Crystal record: CdSnBr6 (P3)

CdSnBr6 was modelled from CdOsF6 (R-3; itself a constructed crystal) by replacing F by Br, then replacing Os by Sn, then rearranging the Cd and Sn atoms into a pattern of space group P3.

Method
The geometry is from r2SCAN (VASP, 450 eV cutoff) under symmetry constraints. Single-point runs followed with the hybrid HSE06 (VASP).

Computing times, on virtual CPUs of a shared Intel Xeon server
Method | k-points | One run
r2SCAN (VASP) | 4×4×1 | not given
r2SCAN (GPAW) | 4×4×1 | 43 min on 8 CPUs
HSE03 (VASP) | 2×2×1 | not given
HSE06 (VASP) | 2×2×1 | not given
One run is the wall time to compute the 24-atom cell from scratch, at fixed geometry with those k-points, plus any analysis of its bands, orbitals and charges, which differs between methods.

An atom moved by 2.0 Å as the cell relaxed, so its bonds may not be those that it was built with. A machine-learned potential finds that this structure, once disturbed, distorts and gains at least 63 meV per atom. The formation energy's elemental references include the Br2 molecule.

Properties
Property | Method and value
Band gap (eV) | r2SCAN gives 0.90, HSE06 gives 1.50
Formation energy (eV/atom) | r2SCAN gives −0.901
Volume per atom (Å³) | r2SCAN gives 31.39
Harmonic-mean electron mass (m_e) | r2SCAN gives 0.507

In r2SCAN the gap is direct in this ordered cell; the valence edge is mainly Br p; the conduction edge is mainly Br p and Sn s. PBEsol in the program VASP disagrees on the harmonic-mean electron mass, giving 0.359 m_e. The machine-learned potential MACE-MPA-0 has no result, as it relaxes the crystal to another structure.

Stability
In r2SCAN another ordering, of space group P-3, lies 28 meV/atom lower.

Structure
The crystal is trigonal, P3 (No. 143), with a = 6.835 Å, c = 18.619 Å. Its sites are Br 3d (0.3415, 0.0276, 0.6006), 3d (0.0123, 0.3501, 0.9191), 3d (0.3295, 0.0088, 0.2436), 3d (0.3018, 0.3298, 0.4180), 3d (0.3207, 0.3333, 0.7609), 3d (0.3122, 0.3216, 0.0844); Cd 1c (2/3, 1/3, 0.0056), 1b (1/3, 2/3, 0.3347), 1c (2/3, 1/3, 0.3883); Sn 1a (0, 0, 0.6572), 1b (1/3, 2/3, 0.8387), 1a (0, 0, 0.1662).